Relaxed structures from a DFT study of the etch step Cl2(g) → Cl (on 1 Ge) + Cl (on 1 Si) (Cl2 breaking its Cl-Cl bond) on bare Si0.5Ge0.5(100), with buckled dimers (p(2×2))

They can include metastable forms, forms that only their symmetry keeps from distorting, and reference structures, such as a clean host or a free molecule. Many lattices were held, and may come from another functional. Learned potentials proposed many of the starting structures, and made any amorphous part.

A slab (2 Cl, 28 Ge, 18 H and 28 Si atoms), relaxed in r2SCAN+rVV10 with the first 32 atoms held:
76
Lattice="11.0667 0 0 0 11.0667 0 0 0 27.5" pbc="T T F"
H 3.598 0.842 6.015
H 9.121 0.841 6.006
H 4.704 1.916 6.02
H 10.257 1.954 6.036
H 0.807 3.582 6.037
H 6.372 3.599 6.016
H 1.93 4.685 6.029
H 7.483 4.721 6.046
H 9.133 6.326 6.044
H 3.584 6.371 6
H 4.724 7.488 6.036
H 10.237 7.505 6.044
H 0.831 9.102 6.049
H 6.342 9.119 6.042
H 1.928 10.234 6.016
H 7.467 10.225 6.018
Ge 2.767 0 6.959
Ge 8.3 0 6.959
Si 0 2.767 6.959
Ge 5.533 2.767 6.959
Ge 2.767 5.533 6.959
Si 8.3 5.533 6.959
Si 0 8.3 6.959
Si 5.533 8.3 6.959
Si 1.383 1.383 8.343
Ge 6.917 1.383 8.343
Si 4.15 4.15 8.343
Ge 9.683 4.15 8.343
Si 1.383 6.917 8.343
Si 6.917 6.917 8.343
Ge 4.15 9.683 8.343
Ge 9.683 9.683 8.343
Si 2.711 2.822 9.675
Si 0.055 5.512 9.701
Ge 5.544 5.517 9.731
Ge 2.759 8.269 9.744
Si 8.254 8.307 9.687
Si 5.54 11.063 9.723
Ge 11.065 0.043 9.763
Ge 8.346 2.724 9.793
Ge 4.098 1.404 11
Ge 9.668 6.903 10.979
Si 1.35 4.126 11.147
Si 6.957 4.145 11.076
Si 1.401 9.696 11.053
Si 9.733 1.396 11.25
Ge 4.164 6.898 11.226
Ge 6.901 9.677 11.167
Si 2.74 0.004 12.362
Ge 5.544 2.776 12.435
Si 8.322 5.512 12.359
Ge 11.06 8.318 12.369
Si 0.044 2.758 12.613
Ge 2.726 5.481 12.632
Si 5.534 8.303 12.621
Ge 8.331 11.062 12.646
Si 6.96 6.813 13.806
Si 4.082 9.759 13.825
Si 1.504 1.322 13.862
Ge 9.592 4.176 13.907
Ge 1.298 6.987 13.948
Si 9.767 9.607 13.909
Ge 6.958 1.489 14.063
Ge 4.063 3.993 14.078
Si 4.815 0.724 14.695
Si 6.206 4.774 14.69
Si 0.496 10.614 15.047
Si 10.55 5.996 15.145
Ge 8.812 7.72 15.069
Ge 2.259 8.902 15.143
Ge 3.084 2.216 15.555
Ge 7.914 3.252 15.568
H 10.848 5.675 16.569
H 2.669 8.589 16.589
Cl 11.039 0.122 16.97
Cl 8.143 8.264 17.08

A slab (2 Cl, 28 Ge, 16 H and 28 Si atoms), relaxed in r2SCAN+rVV10 with the first 32 atoms held:
74
Lattice="11.0667 0 0 0 11.0667 0 0 0 27.5" pbc="T T F"
H 3.598 0.842 6.015
H 9.121 0.841 6.006
H 4.704 1.916 6.02
H 10.257 1.954 6.036
H 0.807 3.582 6.037
H 6.372 3.599 6.016
H 1.93 4.685 6.029
H 7.483 4.721 6.046
H 9.133 6.326 6.044
H 3.584 6.371 6
H 4.724 7.488 6.036
H 10.237 7.505 6.044
H 0.831 9.102 6.049
H 6.342 9.119 6.042
H 1.928 10.234 6.016
H 7.467 10.225 6.018
Ge 2.767 0 6.959
Ge 8.3 0 6.959
Si 0 2.767 6.959
Ge 5.533 2.767 6.959
Ge 2.767 5.533 6.959
Si 8.3 5.533 6.959
Si 0 8.3 6.959
Si 5.533 8.3 6.959
Si 1.383 1.383 8.343
Ge 6.917 1.383 8.343
Si 4.15 4.15 8.343
Ge 9.683 4.15 8.343
Si 1.383 6.917 8.343
Si 6.917 6.917 8.343
Ge 4.15 9.683 8.343
Ge 9.683 9.683 8.343
Si 5.537 0.001 9.723
Si 2.712 2.828 9.676
Si 0.053 5.515 9.7
Ge 5.546 5.521 9.723
Ge 2.756 8.263 9.747
Si 8.242 8.323 9.686
Ge 0.007 0.022 9.775
Ge 8.351 2.722 9.787
Ge 4.079 1.389 10.999
Ge 9.644 6.9 10.965
Si 1.358 4.145 11.146
Si 6.937 4.126 11.061
Si 1.399 9.662 11.089
Si 9.742 1.397 11.235
Ge 4.181 6.91 11.215
Ge 6.898 9.696 11.178
Si 8.277 5.527 12.339
Ge 5.527 2.769 12.425
Ge 10.996 8.292 12.424
Si 2.737 11.055 12.384
Ge 8.333 0.032 12.647
Si 0.073 2.743 12.586
Ge 2.746 5.506 12.623
Si 5.502 8.35 12.627
Ge 9.617 4.167 13.849
Si 6.93 6.855 13.789
Si 1.504 1.316 13.866
Si 9.788 9.698 13.939
Si 4.045 9.769 13.878
Ge 1.548 7.149 14.026
Ge 6.983 1.542 14.063
Ge 4.073 4.011 14.06
Si 10.577 6.18 14.627
Si 4.837 0.742 14.655
Si 6.2 4.824 14.689
Ge 8.793 7.796 15.006
Si 0.568 10.598 15.089
Ge 3.106 2.23 15.532
Ge 7.934 3.322 15.578
Ge 2.415 8.929 15.56
Cl 10.981 0.231 16.942
Cl 8.338 7.993 17.129
